Relaxed structures: P-6m2 WC(11-20) on Fddd TiGe2(001)

3 cells of WC(11-20) on 2 of TiGe2(001), with [1-100] along [100]; the film is strained by +1.1% and −0.3% in the plane and −0.2% along its normal. The learned potential PET-MAD placed the film on the substrate, for up to three pairs of terminations. DFT then relaxed up to 6 Å on each side of the interface, with the rest of the substrate held and the rest of the film rigid, and the same atoms of each slab alone.

The interface (24 C, 24 Ge, 12 Ti and 24 W atoms), relaxed in r2SCAN+rVV10:
84
Lattice="-2.5294 4.3312 0 -7.4165 -4.3312 0 0 0 38.4" pbc="T T F"
Ge -4.935 -2.736 7.699
Ge -7.45 -1.593 7.705
Ge -2.492 1.595 7.699
Ge -5.006 2.739 7.705
Ti -4.973 -0.003 7.864
Ti -2.53 4.328 7.864
Ge -7.478 -2.897 9.943
Ge -4.911 -1.442 9.944
Ti -7.459 -0.001 9.887
Ti -2.486 -0.001 9.887
Ge -5.034 1.434 9.943
Ge -2.467 2.889 9.944
Ti -3.708 -2.165 12.1
Ge -6.238 -0.736 12.08
Ge -1.265 -0.736 12.08
Ge -8.683 0.734 12.081
Ge -3.711 0.734 12.081
Ti -1.265 2.166 12.1
Ti -6.184 -2.173 14.216
Ge -1.284 0.717 14.243
Ge -8.703 -0.711 14.273
Ge -3.769 -0.685 14.269
Ge -6.229 0.775 14.342
Ti -3.757 2.19 14.334
Ti -7.436 -4.188 16.413
Ge -7.402 -1.475 16.353
Ge -4.992 -2.839 16.504
Ge -2.52 -1.287 16.541
Ti -4.962 -0.036 16.509
Ge -2.453 1.499 16.567
Ti -7.225 -0.228 18.512
Ge -5.002 1.546 18.549
Ge -2.612 3.226 18.579
Ti -2.572 0.214 18.987
Ge -4.855 -1.395 19.314
Ge -7.433 -2.889 19.369
C -6.652 -1.197 20.733
C -4.108 0.124 20.686
C -1.684 1.528 20.675
W -3.712 2.24 20.705
W -8.671 -0.62 20.761
W -6.214 0.848 20.767
W -7.421 -2.769 22.123
W -4.944 -1.318 22.129
W -2.468 0.109 22.095
C -7.881 0.858 22.142
C -5.385 2.299 22.129
C -2.935 3.724 22.128
C -6.606 -1.32 23.576
W -8.686 -0.601 23.601
C -4.132 0.122 23.574
W -6.21 0.85 23.601
C -1.657 1.565 23.573
W -3.739 2.29 23.588
W -7.419 -2.763 25.029
W -4.947 -1.318 25.029
W -2.474 0.124 25.027
C -7.869 0.847 25.039
C -5.395 2.293 25.038
C -2.928 3.734 25.038
C -6.604 -1.323 26.479
W -8.683 -0.596 26.485
C -4.132 0.12 26.479
W -6.211 0.847 26.485
C -1.66 1.564 26.479
W -3.738 2.291 26.485
W -7.425 -2.753 27.926
W -4.952 -1.309 27.926
W -2.48 0.134 27.926
C -7.87 0.843 27.926
C -5.398 2.287 27.926
C -2.926 3.731 27.926
C -6.613 -1.31 29.392
W -8.686 -0.592 29.425
C -4.14 0.134 29.392
W -6.214 0.852 29.425
C -1.668 1.577 29.392
W -3.742 2.296 29.425
W -7.373 -2.844 30.713
W -4.901 -1.401 30.713
W -2.429 0.043 30.713
C -7.934 0.955 30.687
C -5.462 2.398 30.687
C -2.99 3.842 30.687

The strained slab of P-6m2 WC(11-20) alone (24 C and 24 W atoms), relaxed in r2SCAN+rVV10:
48
Lattice="-2.5294 4.3312 0 -7.4165 -4.3312 0 0 0 23.04" pbc="T T F"
C -6.691 -1.139 6.598
W -8.658 -0.61 6.555
C -4.219 0.305 6.598
W -6.186 0.834 6.555
C -1.747 1.749 6.598
W -3.713 2.278 6.555
W -7.439 -2.696 7.885
W -4.967 -1.252 7.885
W -2.495 0.191 7.885
C -7.896 0.925 7.892
C -5.424 2.369 7.892
C -2.952 3.813 7.892
C -6.623 -1.255 9.354
W -8.705 -0.528 9.359
C -4.151 0.189 9.354
W -6.233 0.916 9.359
C -1.679 1.633 9.354
W -3.761 2.36 9.359
W -7.437 -2.701 10.796
W -4.965 -1.257 10.796
W -2.492 0.187 10.796
C -7.889 0.912 10.808
C -5.416 2.356 10.808
C -2.944 3.8 10.808
C -6.623 -1.26 12.247
C -4.151 0.184 12.247
C -1.679 1.628 12.247
W -8.701 -0.533 12.253
W -6.229 0.911 12.253
W -3.757 2.355 12.253
W -7.443 -2.69 13.694
W -4.971 -1.246 13.694
W -2.499 0.198 13.694
C -7.888 0.907 13.694
C -5.416 2.35 13.694
C -2.944 3.794 13.694
C -6.631 -1.246 15.16
W -8.705 -0.528 15.193
C -4.159 0.198 15.16
W -6.232 0.916 15.193
C -1.687 1.641 15.16
W -3.76 2.359 15.193
W -7.392 -2.781 16.481
W -4.92 -1.337 16.481
W -2.447 0.107 16.481
C -7.953 1.018 16.455
C -5.481 2.462 16.455
C -3.008 3.906 16.455
